Relaxed point defects in Cu2ZnGeS4 (I-42m)

Each is one defect in a periodic cell, named by the atoms that it adds and removes. Nearby atoms may have rearranged, and its site needn't be the most stable one. Unless it was free, the lattice is the bulk crystal's, which may come from another functional.

Co in place of one Cu atom (CoCu11Ge6S24Zn6, charge +1, atomic moments summing to 2.8 μB), loosely relaxed in HSE06:
48
Lattice="2.6401 -7.9202 -5.3136 2.6401 7.9202 -5.3136 7.9202 -2.6401 5.3136" pbc="T T T"
Cu 5.295 -2.652 -7.976
Cu 7.906 0.014 -7.966
Co 5.269 2.64 -7.968
S 4.009 -1.28 -6.663
S 9.29 -1.275 -6.658
S 6.541 -4.008 -6.631
S 6.54 1.26 -6.632
S 4.007 4.03 -6.642
Ge 5.298 -5.318 -5.331
Zn 7.923 -2.644 -5.306
Ge 5.241 -0.033 -5.292
S 6.553 -6.552 -3.973
S 4.022 -4.017 -3.982
S 9.308 -4.004 -3.984
S 6.543 -1.266 -3.978
S 11.822 -1.281 -3.995
S 4.014 1.27 -3.976
S 9.286 1.266 -3.987
S 6.556 4.002 -3.97
S 4.019 6.537 -3.978
Cu 7.944 -5.275 -2.673
Cu 5.259 -2.628 -2.65
Cu 2.648 -0.009 -2.662
Cu 7.932 -0.008 -2.657
Cu 10.54 2.642 -2.66
Cu 10.55 -2.63 -2.648
Cu 5.264 2.653 -2.643
S 6.652 -3.916 -1.351
S 9.19 -6.648 -1.327
S 3.906 -1.364 -1.325
S 9.181 -1.372 -1.324
S 1.364 1.37 -1.344
S 6.651 1.371 -1.347
S 9.188 3.901 -1.324
Ge 7.897 -7.903 -0.026
Zn 5.304 -5.253 0.009
Zn 10.543 -5.26 -0.014
Ge 7.908 -2.651 -0.001
Ge 2.675 -2.63 0.025
Zn 0.027 -0.031 -0.023
Zn 5.295 0.005 0.001
Zn 10.539 -0.024 0.017
Ge 7.916 2.624 0.002
S 9.19 -3.912 1.33
S 6.655 -1.371 1.326
S 9.197 1.366 1.332
Cu 5.306 -2.647 2.656
Cu 7.903 0.012 2.654

Co in place of one Cu atom (CoCu11Ge6S24Zn6, atomic moments summing to 1.9 μB), relaxed in HSE06:
48
Lattice="2.6401 -7.9202 -5.3136 2.6401 7.9202 -5.3136 7.9202 -2.6401 5.3136" pbc="T T T"
Zn 5.271 0.005 -10.607
Cu 5.296 -2.643 -7.972
Cu 7.893 0.021 -7.947
S 6.564 -4.015 -6.658
S 4.006 -1.269 -6.66
S 6.503 1.285 -6.652
S 4.006 3.968 -6.651
S 9.289 -1.266 -6.644
Ge 5.291 -5.296 -5.346
Zn 7.922 -2.644 -5.312
Ge 5.275 -0.017 -5.311
Ge 10.567 -0.013 -5.3
Zn 2.634 2.626 -5.301
Zn 7.912 2.624 -5.315
Ge 5.266 5.257 -5.318
S 6.538 -6.552 -3.983
S 4.064 -3.953 -4.05
S 9.297 -4.016 -3.981
S 6.553 -1.276 -3.977
S 4.013 1.253 -3.978
S 9.294 1.265 -3.984
S 6.551 4.008 -3.983
S 4.02 6.542 -3.984
S 11.847 -1.244 -3.936
Cu 7.931 -5.291 -2.669
Co 2.738 -5.19 -2.705
Cu 10.541 -2.622 -2.659
Cu 2.648 -0.018 -2.661
Cu 7.938 -0.009 -2.658
Cu 5.276 2.637 -2.665
Cu 7.931 5.269 -2.65
Cu 5.272 -2.624 -2.631
Cu 10.549 2.629 -2.63
S 9.182 -6.658 -1.329
S 6.645 -3.926 -1.336
S 3.898 -1.375 -1.319
S 9.18 -1.379 -1.319
S 1.359 1.359 -1.342
S 6.649 1.361 -1.334
S 9.19 3.908 -1.315
Zn 10.537 -5.257 -0.026
Ge 7.91 -2.656 0.001
Zn 5.278 -0.006 0.007
Ge 7.916 2.628 0.002
S 9.176 -3.918 1.339
S 6.649 -1.384 1.332
S 9.185 1.371 1.34
Cu 7.902 0.002 2.657

Co in place of one Cu atom (CoCu11Ge6S24Zn6, charge -1, atomic moments summing to 1.2 μB), relaxed in HSE06:
48
Lattice="2.6401 -7.9202 -5.3136 2.6401 7.9202 -5.3136 7.9202 -2.6401 5.3136" pbc="T T T"
Cu 5.278 -2.641 -7.983
Co 5.335 2.562 -7.969
S 3.939 -1.314 -6.717
S 9.256 -1.284 -6.665
S 6.659 1.348 -6.659
S 4.03 3.99 -6.696
S 6.531 -3.993 -6.636
Ge 5.254 -5.262 -5.322
Zn 7.913 -2.656 -5.289
Zn 13.183 -2.625 -5.296
Ge 5.307 -0.038 -5.275
Ge 10.529 -0.014 -5.338
Zn 2.671 2.649 -5.298
Ge 5.269 5.265 -5.327
S 6.553 -6.533 -4.018
S 3.965 -4.006 -3.994
S 9.294 -4.029 -4.004
S 11.806 -1.233 -3.973
S 9.305 1.256 -3.971
S 6.545 4.024 -3.974
S 4.008 6.545 -3.993
S 6.644 -1.399 -3.872
S 3.955 1.331 -3.933
Cu 5.266 -7.895 -2.678
Cu 7.928 -5.281 -2.671
Cu 10.528 -2.621 -2.671
Cu 2.649 -0.004 -2.652
Cu 5.256 -2.687 -2.632
Cu 7.951 -0.021 -2.649
Cu 10.548 2.65 -2.64
Cu 5.255 2.663 -2.646
S 6.654 1.372 -1.356
S 9.163 -6.655 -1.335
S 6.674 -3.921 -1.302
S 3.908 -1.382 -1.334
S 9.218 -1.357 -1.303
S 1.349 1.365 -1.327
S 9.188 3.919 -1.323
Zn 5.3 -5.265 0.022
Zn 10.556 -5.26 -0.04
Ge 7.945 -2.633 -0.001
Zn 5.282 0.005 -0.022
Ge 7.92 2.625 -0.003
S 9.186 -3.913 1.339
S 6.655 -1.368 1.319
S 9.186 1.359 1.314
Cu 5.294 -2.632 2.654
Cu 7.903 0.013 2.661

Co in place of one Cu atom (CoCu11Ge6S24Zn6, charge +2, atomic moments summing to 3.7 μB), relaxed in HSE06:
48
Lattice="2.6401 -7.9202 -5.3136 2.6401 7.9202 -5.3136 7.9202 -2.6401 5.3136" pbc="T T T"
Cu 5.302 -2.664 -7.953
S 4.006 -1.286 -6.666
S 9.286 -1.268 -6.664
S 3.998 4.02 -6.653
S 6.553 -4.015 -6.634
S 6.551 1.268 -6.643
Ge 5.281 -5.344 -5.322
Zn 7.943 -2.627 -5.31
Ge 5.262 -0.01 -5.303
S 6.56 -6.551 -3.971
S 4.027 -4.012 -3.995
S 9.302 -4.012 -3.987
S 6.534 -1.275 -3.986
S 11.823 -1.266 -3.987
S 4.006 1.267 -3.987
S 9.288 1.265 -3.989
S 6.555 4.004 -3.97
S 4.021 6.534 -3.986
Cu 5.265 -7.909 -2.666
Co 2.64 -5.272 -2.659
Cu 7.944 -5.281 -2.66
Cu 2.652 -0.01 -2.655
Cu 5.257 -2.63 -2.638
Cu 10.54 -2.634 -2.626
Cu 7.917 -0.005 -2.635
Cu 5.266 2.638 -2.619
S 6.654 -3.911 -1.357
S 1.36 1.36 -1.351
S 9.193 -6.651 -1.338
S 3.906 -1.366 -1.331
S 9.18 -1.364 -1.335
S 6.648 1.367 -1.332
S 9.201 3.914 -1.336
Ge 7.902 -7.903 -0.034
Zn 10.523 -5.275 -0.005
Zn 5.307 -5.249 0.005
Ge 7.896 -2.66 0.007
Ge 2.671 -2.638 0.011
Zn 0.023 -0.022 -0.014
Zn 5.273 -0.022 0.018
Zn 10.545 -0.004 0.012
Ge 7.945 2.653 0.004
S 9.193 -3.899 1.329
S 6.659 -1.372 1.33
S 9.188 1.365 1.333
Cu 7.9 -5.271 2.639
Cu 5.302 -2.644 2.652
Cu 7.903 0.004 2.662

Co in place of one Cu atom (CoCu11Ge6S24Zn6, charge -2), loosely relaxed in HSE06:
48
Lattice="2.6401 -7.9202 -5.3136 2.6401 7.9202 -5.3136 7.9202 -2.6401 5.3136" pbc="T T T"
Cu 5.297 -2.623 -7.959
S 6.477 1.459 -6.774
S 4.032 3.899 -6.768
S 6.583 -4.014 -6.679
S 9.243 -1.261 -6.683
S 3.988 -1.3 -6.622
Ge 5.394 -0.003 -5.372
Zn 2.635 -7.856 -5.268
Ge 5.254 -5.227 -5.291
Zn 2.656 -2.689 -5.274
Zn 7.92 -2.642 -5.331
Ge 10.564 -0.068 -5.269
Zn 2.707 2.638 -5.329
Zn 7.874 2.626 -5.334
Ge 5.174 5.262 -5.341
S 6.565 -6.537 -3.992
S 9.314 -4.009 -3.995
S 4.042 1.238 -4.009
S 9.264 1.269 -4.003
S 6.542 4.028 -4.007
S 3.904 -4.081 -3.88
S 6.563 -1.365 -3.931
S 11.925 -1.207 -3.883
S 3.988 6.625 -3.943
Cu 7.955 -5.295 -2.662
Co 2.615 -5.248 -2.682
Cu 10.585 -2.609 -2.658
Cu 2.675 -0.01 -2.662
Cu 7.942 -0.041 -2.671
Cu 5.283 2.627 -2.699
Cu 7.908 5.285 -2.662
Cu 5.223 -7.825 -2.619
Cu 5.231 -2.709 -2.63
Cu 10.538 2.625 -2.634
S 9.182 -6.664 -1.302
S 6.664 -3.936 -1.323
S 3.913 -1.381 -1.316
S 9.206 -1.382 -1.304
S 1.38 1.362 -1.343
S 6.663 1.357 -1.341
S 9.192 3.933 -1.318
Ge 7.931 -2.665 0.002
Zn 5.263 -0.003 -0.002
Ge 7.933 2.633 -0.008
S 9.182 -3.922 1.35
S 6.666 -1.377 1.323
S 9.203 1.37 1.321
Cu 7.914 0.011 2.671
